Relaxed surfaces of Y3C2 (P-3m1)

Miller indices refer to the conventional cell with roughly a = 3.6 Å, c = 9.2 Å. A slab's termination, or an adsorbate's site, needn't be the most stable one. Unless it was free, the lattice is the bulk crystal's, which may come from another functional.

A (0001) slab (4 C and 6 Y atoms), relaxed in r2SCAN:
10
Lattice="3.634 0 0 -1.817 3.1472 0 0 0 30.0658" pbc="T T F"
Y 1.817 1.049 7.703
C 0 2.098 8.78
Y 0 0 10.441
C 1.817 1.049 11.976
Y 0 2.098 13.162
Y 1.817 1.049 16.904
C 0 2.098 18.09
Y 0 0 19.625
C 1.817 1.049 21.286
Y 0 2.098 22.363
